Relaxed surfaces of La7O15 (Cm)

Miller indices refer to the conventional cell with roughly a = 6.8 Å, b = 4.1 Å, c = 24.8 Å, beta = 92.6°. A slab's termination, or an adsorbate's site, needn't be the most stable one. Unless it was free, the lattice is the bulk crystal's, which may come from another functional.

A (001) slab (7 La and 15 O atoms, net moment 1 μB), relaxed in r2SCAN with the first 13 atoms held:
22
Lattice="3.9763 0 0 1.8574 3.5158 0 0 0 38.2148" pbc="T T F"
O 2.563 1.544 12.517
O 0.564 0.34 14.36
La 2.555 1.54 14.936
O 4.574 2.757 16.285
O 3.609 2.175 17.247
La 5.624 3.39 18.506
O 1.782 1.074 19.162
O 5.616 3.385 21
La 1.773 1.069 21.578
O 3.792 2.286 22.925
O 2.829 1.705 23.89
La 4.843 2.919 25.148
O 1.002 0.604 25.808
O 1.378 0.831 7.803
La 3.366 2.029 8.347
O 5.375 3.239 9.663
O 4.373 2.636 10.575
La 0.578 0.348 11.901
O 4.827 2.909 27.596
La 0.998 0.602 28.237
O 2.968 1.789 29.462
O 2.162 1.303 30.397

A (11-3) slab (28 La and 60 O atoms, net moment 4 μB), relaxed in r2SCAN with the first 38 atoms held:
88
Lattice="3.9763 0 0 0.6577 26.7055 0 0 0 28.2818" pbc="T T F"
O 2.258 25.758 11.732
O 0.721 10.303 11.794
La 1.236 23.409 12.015
O 2.69 6.37 12.075
O 1.793 17.592 12.137
La 1.636 3.989 12.349
La 3.634 0.693 12.392
O 3.767 13.67 12.417
O 3.248 25.124 12.631
La 0.729 7.992 12.731
La 2.712 11.287 12.691
O 0.964 20.863 12.864
O 3.655 5.695 12.974
La 3.787 18.589 13.031
La 1.805 15.291 13.073
O 1.643 1.747 13.258
O 0.754 12.992 13.316
O 2.72 9.049 13.599
O 1.814 20.231 13.671
O 3.798 16.352 13.94
O 1.099 23.825 14.342
O 1.502 4.321 14.713
O 3.457 0.367 14.993
O 2.578 11.617 15.055
O 0.571 7.684 15.336
La 3.093 24.724 15.276
O 3.65 18.906 15.398
La 3.493 5.304 15.61
La 1.515 2.007 15.653
O 1.648 14.984 15.678
O 1.129 26.438 15.892
La 2.586 9.306 15.992
La 0.593 12.602 15.952
O 2.822 22.178 16.125
O 1.536 7.009 16.235
La 3.663 16.605 16.334
La 1.669 19.904 16.292
O 3.501 3.061 16.519
O 1.381 21.352 8.127
O 1.789 1.662 8.374
O 4.363 24.577 8.445
O 2.873 8.897 8.717
O 0.85 5.126 8.771
La 3.379 22.152 8.83
La 3.79 2.687 9.085
O 1.914 12.374 9.121
O 3.916 16.134 9.054
La 2.445 26.169 9.181
La 0.896 9.932 9.426
O 1.296 23.973 9.419
La 2.865 6.697 9.516
O 3.121 19.456 9.453
O 1.744 4.442 9.747
La 1.937 17.154 9.751
La 3.927 13.939 9.863
O 3.781 0.425 10.059
O 2.824 11.686 10.079
O 0.889 7.679 10.407
O 3.892 18.886 10.375
O 1.947 14.936 10.744
O 3.216 22.542 11.097
O 3.622 3.002 11.451
O 2.593 14.295 16.594
O 0.598 10.358 16.9
O 3.679 21.533 17
O 1.676 17.644 17.247
O 2.976 25.25 17.624
O 3.334 5.689 17.936
O 1.376 1.629 18.265
O 0.424 12.976 18.278
La 1.014 26.074 18.409
O 2.465 8.937 18.603
O 1.508 20.241 18.645
La 1.359 6.641 18.815
La 3.327 3.395 18.899
O 3.541 16.224 18.95
O 2.325 1.014 19.238
La 2.425 13.925 19.166
La 0.415 10.677 19.254
La 3.52 21.188 19.459
O 1.348 4.446 19.605
O 3.378 8.259 19.565
La 1.5 17.954 19.6
O 0.729 23.536 19.659
O 0.472 15.543 19.918
O 2.416 11.739 19.961
O 3.501 19.034 20.292
O 1.489 22.728 20.401

A (11-2) slab (28 La and 60 O atoms, net moment 4 μB), relaxed in r2SCAN with the first 50 atoms held:
88
Lattice="3.9763 0 0 -1.1997 25.5999 0 0 0 31.5256" pbc="T T F"
O 0.754 13.162 12.226
O 3.457 0.426 12.281
La 1.805 15.472 12.278
La 1.236 23.66 12.262
O 1.502 4.383 12.507
La -0.189 18.75 12.657
O 0.964 21.026 12.781
La 1.515 1.969 13.145
O -0.729 25.282 13.092
O -0.178 16.415 13.273
La 3.493 5.244 13.522
O 1.814 20.296 13.5
O 0.571 7.64 13.553
O 2.578 11.577 13.776
O 3.501 2.904 14.138
O 1.536 6.856 14.359
La 2.586 9.165 14.411
O 1.099 23.776 14.624
La 0.593 12.439 14.791
O 1.648 14.836 14.822
O -0.326 18.762 15.045
O 0.601 10.102 15.406
O 2.612 14.05 15.628
O 1.339 1.314 15.683
La -0.314 16.36 15.679
La -0.883 24.548 15.664
O 3.36 5.271 15.909
La 1.669 19.638 16.058
O 2.822 21.914 16.182
O 2.328 0.57 16.494
La 3.372 2.857 16.547
O 1.679 17.303 16.675
La 1.374 6.132 16.924
O -0.305 21.185 16.902
O 2.428 8.528 16.955
O 0.459 12.465 17.178
O 1.382 3.792 17.54
O 3.394 7.744 17.761
La 0.467 10.053 17.812
O -1.02 24.664 18.025
La 2.45 13.327 18.193
O -0.471 15.724 18.224
O 1.531 19.65 18.446
O 2.459 10.99 18.808
O 0.493 14.938 19.03
O 3.196 2.202 19.085
La 1.544 17.249 19.081
La 0.974 25.436 19.066
O 1.241 6.159 19.311
La -0.45 20.526 19.46
O 1.356 22.034 8.377
O 0.396 25.31 8.816
La -0.617 22.932 8.955
O 3.646 3.468 9.28
La 3.648 1.201 9.803
O 1.279 24.6 9.756
La 1.67 4.397 10.124
O 2.712 6.834 10.112
O 0.763 10.578 10.541
O 1.662 2.019 10.789
O 3.601 6.034 10.999
La 0.752 8.303 11.058
O -0.759 22.915 11.233
La 2.762 11.519 11.381
O -0.194 13.983 11.419
O 1.791 17.8 11.817
O 2.752 9.156 12.064
O 0.613 22.891 19.825
O 0.161 1.391 19.921
La 1.219 3.809 19.95
O -0.44 18.154 20.076
La 3.236 7.014 20.288
O 0.366 9.328 20.335
O 2.293 13.364 20.542
O 1.538 22.093 20.462
O 3.219 4.758 20.808
O 1.27 8.536 21.216
La 2.287 10.963 21.201
La 0.318 14.181 21.54
O 1.456 16.456 21.577
O -0.599 20.437 21.81
O 0.312 11.913 22.039
O 2.316 15.665 22.5
La -0.603 18.068 22.461
La 1.395 21.215 22.888
O 1.393 18.981 23.305
O -0.594 22.779 23.57
O -0.588 21.782 24.462

A (203) slab (28 La and 60 O atoms, net moment 4 μB), relaxed in r2SCAN with the first 34 atoms held:
88
Lattice="4.105 0 0 2.0525 27.2307 0 0 0 29.0058" pbc="T T F"
O 4.105 4.124 12.083
O 2.052 9.332 12.06
La 4.105 19.301 12.34
O 4.105 13.18 12.643
O 2.052 7.988 12.683
La 2.052 3.079 12.793
La 4.105 6.326 13.077
O 2.052 18.413 13.119
O 4.105 1.496 13.227
O 4.105 23.517 13.249
O 2.052 5.351 13.82
O 4.105 0.153 13.853
O 4.105 10.548 14.016
O 2.052 15.581 14.037
La 2.052 22.471 13.966
La 4.105 25.722 14.246
O 4.105 20.883 14.374
O 2.052 14.361 14.57
La 2.052 9.499 14.723
La 4.105 12.75 15.008
O 4.105 19.562 15.042
O 2.052 24.748 14.99
O 2.052 2.709 15.18
O 4.105 7.917 15.158
La 2.052 17.886 15.438
O 2.052 11.765 15.741
O 4.105 6.573 15.781
La 4.105 1.664 15.891
La 2.052 4.911 16.175
O 4.105 16.998 16.217
O 2.052 0.082 16.325
O 2.052 22.103 16.347
O 4.105 3.937 16.918
O 4.105 25.969 16.951
O 1.983 16.934 7.671
O 4.125 21.428 7.792
O 4.05 13.439 7.983
O 2.619 17.843 8.407
La 2.004 12.441 8.59
La 4.012 15.624 8.814
O 4.099 22.348 8.759
O 4.082 10.737 9.005
O 2.052 5.616 9.159
La 2.091 20.615 9.34
O 4.102 9.36 9.569
O 1.997 14.651 9.58
La 4.104 4.581 9.77
La 2.052 7.77 10.034
O 4.141 19.838 10.054
O 2.052 2.927 10.169
O 2.057 25.05 10.324
O 2.054 1.554 10.738
O 4.104 6.784 10.764
O 2.04 12.005 10.896
O 4.227 17.039 10.882
La 4.109 24.024 10.864
O 2.059 22.304 11.182
La 2.055 27.19 11.198
O 4.065 15.789 11.4
La 4.095 10.947 11.584
La 2.034 14.219 11.921
O 2.067 20.99 11.871
O 4.108 26.218 11.929
La 4.105 21.059 16.984
O 2.053 9.057 17.055
O 4.107 14.092 17.199
O 2.053 19.635 17.379
La 2.053 24.327 17.41
La 4.105 8.058 17.801
O 4.105 12.81 17.806
O 2.053 18.273 18.009
La 2.053 11.219 18.068
O 4.105 23.25 18.125
O 4.105 1.236 18.224
O 2.053 6.463 18.257
La 4.105 16.293 18.418
O 4.105 10.181 18.704
O 2.052 5.096 18.841
La 2.052 0.278 18.972
La 4.105 3.467 19.209
O 4.105 20.415 19.408
O 2.053 16.514 19.534
O 2.052 25.852 19.456
O 2.052 2.415 19.838
La 2.052 19.556 19.946
O 2.052 24.47 20.016
La 4.105 22.777 20.37
O 2.053 21.721 20.9
